Relaxed point defects in MgSiO3 (Pbcn)

Each is one defect in a periodic cell, named by the atoms that it adds and removes. Nearby atoms may have rearranged, and its site needn't be the most stable one. Unless it was free, the lattice is the bulk crystal's, which may come from another functional.

One interstitial Cl atom (ClMg16O48Si16, charge -1), loosely relaxed in r2SCAN:
81
Lattice="0 -8.7269 -5.318 0 8.7269 -5.318 9.2641 0 -5.318" pbc="T T T"
Mg 9.222 -0.814 -14.67
O 8.224 -2.243 -13.751
Si 6.469 0.661 -13.761
O 8.103 0.831 -13.802
O 5.995 0.16 -12.257
O 7.878 -3.948 -12.089
O 7.846 4.598 -12.089
Mg 9.212 0.842 -12.013
Mg 4.63 1.983 -11.949
O 3.232 0.213 -11.718
O 8.422 -6.249 -11.116
Si 6.549 -0.776 -11.061
O 8.168 -0.83 -11.098
Si 7.384 -5.037 -10.959
O 8.127 2.174 -11.026
O 5.707 3.453 -11.01
O 5.778 -2.16 -10.908
Si 7.316 3.538 -10.946
Si 2.688 0.781 -10.252
O 3.551 -3.483 -10.171
O 1.072 0.805 -10.213
O 3.442 2.183 -10.242
O 5.973 0.054 -9.796
O 7.822 -4.657 -9.4
O 7.835 4.031 -9.428
Mg 9.258 -6.404 -9.315
Mg 4.63 -5.185 -9.282
Mg 9.253 -0.859 -9.332
Mg 9.183 2.238 -9.296
Mg 4.627 3.458 -9.271
Mg 4.697 6.541 -9.274
Mg 4.721 -1.989 -9.145
O 3.243 -0.209 -9.052
O 5.627 -6.681 -8.373
O 8.205 -2.264 -8.377
Si 6.457 0.644 -8.366
O 8.086 0.805 -8.36
O 5.714 -3.568 -8.33
Si 7.329 -3.585 -8.256
O 5.743 5.111 -8.329
Si 7.359 5.161 -8.307
O 5.608 2.006 -8.203
Si 1.919 -5.163 -7.63
O 1.067 -0.76 -7.572
Si 2.685 -0.769 -7.584
O 1.107 2.232 -7.602
Si 1.866 3.638 -7.603
O 3.481 3.657 -7.573
O 3.508 6.595 -7.638
O 3.534 -5.195 -7.54
O 3.426 -2.179 -7.529
O 6.015 -0.643 -7.419
Mg 0.015 -2.275 -6.689
Mg 9.249 0.869 -6.665
Mg 0.033 6.457 -6.652
Mg 4.572 -3.588 -6.625
Mg 4.443 2.252 -6.629
Mg 4.641 5.294 -6.589
O 1.39 -4.203 -6.4
O 3.209 0.28 -6.411
O 1.368 4.627 -6.385
Si 6.492 -0.966 -5.767
O 8.137 -0.877 -5.781
O 5.75 3.724 -5.714
O 5.781 -2.403 -5.644
Cl 6.164 1.155 -5.593
Si 1.914 -3.567 -4.961
O 1.17 -2.156 -5.003
Si 2.64 0.874 -4.952
O 3.314 2.328 -4.965
O 1.182 6.63 -4.966
O 3.523 -3.595 -4.864
O 1.026 0.802 -4.921
Si 1.939 5.231 -4.922
O 6.071 -0.711 -3.99
O 1.323 -4.499 -3.736
O 3.219 -0.067 -3.741
O 1.38 4.264 -3.718
O 1.165 2.159 -2.385
O 1.096 -0.795 -2.268
Si 2.714 -0.747 -2.32

One interstitial Cl atom (ClMg16O48Si16, charge +1), loosely relaxed in r2SCAN:
81
Lattice="0 -8.7269 -5.318 0 8.7269 -5.318 9.2641 0 -5.318" pbc="T T T"
Mg 9.208 -0.759 -14.619
O 8.137 -2.177 -13.687
Si 6.507 0.833 -13.683
O 8.125 0.885 -13.72
O 7.848 -4.123 -12.17
O 6.004 0.265 -12.198
O 7.907 4.542 -12.172
Mg 9.232 -2.278 -11.953
Mg 9.228 0.854 -11.991
Mg 4.604 2.09 -11.947
O 3.253 0.132 -11.576
O 5.821 -2.172 -11.074
O 8.169 -0.812 -11.07
O 5.737 3.566 -11.078
O 8.11 -6.524 -10.992
Si 7.339 -5.136 -10.977
Si 6.563 -0.771 -11.045
O 8.108 2.149 -10.971
Si 7.349 3.556 -10.975
O 3.615 -3.401 -10.313
Si 2.713 0.831 -10.159
O 1.096 0.895 -10.154
O 3.501 2.213 -10.242
O 7.871 -4.559 -9.507
O 6.024 -0.231 -9.548
O 7.911 4.136 -9.514
Mg 4.73 -2.013 -9.37
Mg 4.631 3.581 -9.35
Mg 9.258 -6.364 -9.271
Mg 9.193 -0.844 -9.257
Mg 9.237 2.212 -9.309
Mg 4.756 -4.98 -9.201
O 3.26 -0.067 -8.873
O 5.854 2.223 -8.462
O 5.66 -6.54 -8.407
O 5.771 -3.474 -8.371
Si 6.569 0.799 -8.379
O 8.18 0.785 -8.377
O 5.74 5.188 -8.429
Si 7.384 -3.559 -8.289
O 8.155 -2.175 -8.296
Si 7.356 5.163 -8.347
O 3.375 -2.42 -7.932
Si 2.655 -1.03 -7.668
Si 1.911 -5.02 -7.57
O 1.057 -0.825 -7.575
O 3.544 3.583 -7.552
Si 1.916 3.675 -7.583
O 3.487 6.541 -7.623
O 3.526 -5.134 -7.494
O 1.088 2.306 -7.526
O 5.977 0.278 -6.897
Mg 4.813 2.162 -6.817
Mg 4.617 -3.477 -6.658
Mg 4.66 5.243 -6.696
Mg 0.016 6.505 -6.611
O 1.361 -4.015 -6.386
O 1.416 4.788 -6.443
O 3.23 -0.732 -6.158
O 5.783 -2.152 -5.746
Si 6.537 -0.752 -5.708
O 8.152 -0.754 -5.743
O 5.706 3.552 -5.701
O 3.417 1.497 -5.597
Si 2.552 0.155 -5.012
Si 2.005 5.393 -4.979
Si 1.946 -3.484 -4.913
O 3.559 -3.501 -4.907
O 1.208 -2.066 -4.868
O 1.024 0.61 -4.93
O 1.215 6.763 -4.944
Cl 2.67 2.763 -4.798
O 5.996 -0.208 -4.224
Mg 4.675 -2.043 -3.996
O 1.395 -4.503 -3.751
O 1.494 4.401 -3.736
O 3.252 -0.115 -3.591
O 1.055 2.356 -2.305
O 1.092 -0.755 -2.193
Si 2.707 -0.804 -2.177
Mg 0.026 0.903 -1.302

One interstitial Cl atom (ClMg16O48Si16, charge +3), loosely relaxed in r2SCAN:
81
Lattice="0 -8.7269 -5.318 0 8.7269 -5.318 9.2641 0 -5.318" pbc="T T T"
Si 6.595 0.798 -13.676
O 8.216 0.846 -13.696
O 8.142 -2.189 -13.635
O 7.832 -4.166 -12.161
O 6.038 0.182 -12.229
O 7.912 4.574 -12.16
Mg 4.701 2.006 -11.912
O 3.28 0.256 -11.744
O 8.086 -6.609 -10.974
Si 7.49 -5.163 -10.961
O 5.825 -2.239 -11.015
Si 6.581 -0.823 -11.036
O 8.196 -0.802 -11.043
O 8.205 2.196 -11.015
O 5.761 3.495 -11.034
Si 7.383 3.556 -10.982
Si 2.678 0.767 -10.308
O 3.605 -3.601 -10.182
O 1.085 0.801 -10.233
O 3.516 2.126 -10.057
O 5.994 -0.214 -9.594
O 7.848 -4.568 -9.505
O 7.876 4.117 -9.485
Mg 4.726 -2.076 -9.292
Mg 0.005 -0.861 -9.286
Mg 9.254 -0.835 -9.285
Mg 0.062 2.247 -9.284
Mg 9.26 2.332 -9.267
Mg 4.727 3.692 -9.329
Mg 4.643 -5.051 -9.037
O 3.22 -0.126 -8.989
O 5.786 -6.541 -8.369
O 8.174 0.814 -8.415
O 5.732 5.18 -8.356
O 5.754 -3.533 -8.336
Si 7.376 -3.547 -8.281
O 8.165 -2.176 -8.328
Si 6.574 0.684 -8.343
O 5.702 2.064 -8.266
Si 7.347 5.167 -8.335
Mg 3.642 1.679 -8.019
O 1.405 2.155 -7.653
O 3.511 -2.236 -7.62
Si 2.675 -0.902 -7.599
Si 1.918 3.695 -7.621
O 3.54 3.657 -7.62
O 3.484 6.571 -7.594
Si 1.901 -5.155 -7.541
O 1.084 -0.825 -7.527
O 3.522 -5.232 -7.427
O 6.078 -0.095 -6.985
Mg 9.252 0.792 -6.656
Mg 4.576 5.272 -6.674
Mg 4.66 -3.523 -6.575
Mg 0.001 -2.272 -6.616
Mg 0.029 0.851 -6.636
Mg 0.075 6.432 -6.624
O 1.362 -4.109 -6.384
O 3.248 0.208 -6.448
O 1.399 4.597 -6.369
Cl 5.077 2.003 -5.952
Si 6.628 -0.911 -5.67
O 8.238 -0.871 -5.713
O 5.683 3.5 -5.717
O 5.843 -2.293 -5.581
O 1.212 -2.076 -4.95
Si 2.735 0.703 -4.963
Si 1.927 -3.5 -4.935
O 3.544 -3.529 -4.867
O 1.178 0.944 -4.892
O 3.713 2.144 -4.876
Si 1.977 5.171 -4.898
O 1.257 6.588 -4.892
O 6.08 -0.201 -4.255
Mg 4.669 -2.049 -3.948
O 3.305 -0.197 -3.754
O 1.319 -4.478 -3.737
O 1.455 4.133 -3.732
Si 2.717 -0.771 -2.289
O 1.113 -0.781 -2.238
O 1.091 2.204 -2.22

One interstitial Cl atom (ClMg16O48Si16, atomic moments summing to 0.9 μB), loosely relaxed in r2SCAN:
81
Lattice="0 -8.7269 -5.318 0 8.7269 -5.318 9.2641 0 -5.318" pbc="T T T"
Mg 9.254 -0.809 -14.659
O 8.14 -2.158 -13.761
Si 6.469 0.677 -13.752
O 8.101 0.828 -13.789
O 5.992 0.034 -12.315
O 7.885 -3.912 -12.137
O 7.854 4.528 -12.137
Mg 9.212 0.841 -11.988
Mg 4.579 2.009 -11.938
O 3.217 0.237 -11.726
O 8.363 -6.21 -11.215
Si 6.552 -0.817 -11.055
O 8.17 -0.831 -11.08
Si 7.326 -4.926 -10.994
O 8.096 2.146 -10.99
O 5.693 3.443 -11.007
Si 7.303 3.524 -10.953
O 5.79 -2.205 -10.9
O 3.534 -3.497 -10.168
O 1.05 0.836 -10.222
Si 2.675 0.79 -10.248
O 3.438 2.184 -10.217
O 5.968 -0.018 -9.755
O 7.83 -4.633 -9.452
O 7.829 4.08 -9.459
Mg 9.259 -6.386 -9.286
Mg 4.616 -5.181 -9.264
Mg 9.251 -0.866 -9.328
Mg 9.185 2.241 -9.292
Mg 4.629 3.46 -9.256
Mg 4.658 6.562 -9.295
Mg 4.66 -2.04 -9.2
O 3.221 -0.224 -9.067
O 8.172 -2.252 -8.351
Si 6.471 0.638 -8.357
O 8.097 0.771 -8.357
Si 7.33 5.208 -8.355
O 5.617 -6.683 -8.331
O 5.709 -3.577 -8.336
Si 7.321 -3.591 -8.263
O 5.718 5.138 -8.341
O 5.654 2.011 -8.176
Si 1.901 -5.165 -7.62
O 1.078 -0.768 -7.562
Si 2.698 -0.768 -7.58
O 1.095 2.223 -7.589
Si 1.873 3.618 -7.598
O 3.488 3.624 -7.557
O 3.503 6.595 -7.626
O 3.514 -5.19 -7.532
O 3.457 -2.169 -7.52
O 5.988 -0.529 -7.271
Mg 0.008 -2.257 -6.694
Mg 0.06 6.414 -6.659
Mg 4.582 -3.598 -6.618
Mg 4.497 2.232 -6.601
Mg 4.605 5.297 -6.606
O 1.362 -4.207 -6.393
O 3.237 0.287 -6.416
O 1.369 4.622 -6.392
Si 6.553 -1.048 -5.772
O 8.175 -0.903 -5.778
O 5.71 3.789 -5.732
O 5.874 -2.486 -5.62
Cl 6.514 1.363 -5.521
Si 1.904 -3.57 -4.958
O 1.153 -2.165 -4.992
Si 2.659 0.859 -4.95
O 3.516 -3.581 -4.872
O 1.046 0.817 -4.911
O 3.388 2.286 -4.941
Si 1.924 5.208 -4.919
O 1.172 6.609 -4.949
O 5.967 -0.563 -4.175
O 3.22 -0.107 -3.751
O 1.327 -4.524 -3.738
O 1.364 4.227 -3.725
O 1.138 2.159 -2.35
O 1.096 -0.811 -2.263
Si 2.713 -0.749 -2.316
Mg 0.03 0.796 -1.38

One interstitial Cl atom (ClMg16O48Si16, charge +2, atomic moments summing to 0.9 μB), loosely relaxed in r2SCAN:
81
Lattice="0 -8.7269 -5.318 0 8.7269 -5.318 9.2641 0 -5.318" pbc="T T T"
O 8.135 -2.171 -13.683
Si 6.57 0.764 -13.661
O 8.191 0.85 -13.703
O 7.892 -4.093 -12.169
O 6.034 0.128 -12.218
O 7.914 4.596 -12.14
Mg 4.661 2.024 -11.915
O 3.275 0.257 -11.706
O 8.196 -0.843 -11.056
O 5.752 3.514 -11.063
O 8.222 -6.483 -10.982
O 5.845 -2.309 -11.035
Si 6.586 -0.892 -11.048
O 8.179 2.19 -11.026
Si 7.37 3.559 -10.983
Si 7.54 -5.065 -10.937
Si 2.684 0.793 -10.262
O 3.588 -3.559 -10.191
O 1.085 0.799 -10.213
O 3.485 2.171 -10.074
O 6.009 -0.345 -9.579
O 7.934 -4.509 -9.472
O 7.87 4.109 -9.485
Mg 4.712 3.664 -9.351
Mg 4.728 -2.117 -9.293
Mg 0.009 -0.837 -9.299
Mg 0.077 2.271 -9.261
Mg 9.248 2.296 -9.288
Mg 4.574 -5.161 -9.151
O 3.236 -0.079 -8.941
O 5.685 2.014 -8.513
O 5.752 -3.574 -8.352
Si 6.558 0.665 -8.404
O 8.157 0.808 -8.401
O 5.737 5.171 -8.372
O 5.737 -6.594 -8.347
Si 7.368 -3.53 -8.263
O 8.135 -2.14 -8.294
Si 7.352 5.178 -8.345
Mg 3.778 1.66 -7.861
Si 1.907 -5.154 -7.564
O 3.516 -2.209 -7.615
Si 2.678 -0.869 -7.559
O 1.353 2.153 -7.606
O 3.558 3.626 -7.605
Si 1.934 3.661 -7.596
O 3.51 6.589 -7.595
O 1.079 -0.839 -7.54
O 3.525 -5.205 -7.445
O 6.033 -0.056 -6.985
Mg 4.577 5.227 -6.677
Mg 4.643 -3.547 -6.613
Mg 0.013 -2.296 -6.641
Mg 0.013 0.826 -6.634
Mg 0.076 6.454 -6.626
O 1.366 -4.15 -6.372
O 3.216 0.216 -6.399
O 1.406 4.606 -6.375
Cl 5.471 1.941 -5.931
Si 6.613 -0.913 -5.677
O 8.219 -0.826 -5.731
O 5.839 -2.299 -5.626
O 5.798 3.583 -5.63
Si 1.929 -3.533 -4.93
O 3.547 -3.528 -4.877
O 1.183 -2.13 -4.947
O 1.079 0.82 -4.879
Si 2.682 0.798 -4.923
Si 1.966 5.191 -4.905
O 1.234 6.605 -4.915
O 3.335 2.283 -4.828
O 6.071 -0.264 -4.232
Mg 4.66 -2.042 -3.964
Mg 0.013 -0.838 -3.98
O 1.355 -4.514 -3.723
O 3.286 -0.158 -3.739
O 1.424 4.198 -3.712
Si 2.731 -0.752 -2.285
O 1.121 2.189 -2.278
O 1.122 -0.78 -2.23
Mg 0.007 0.825 -1.337
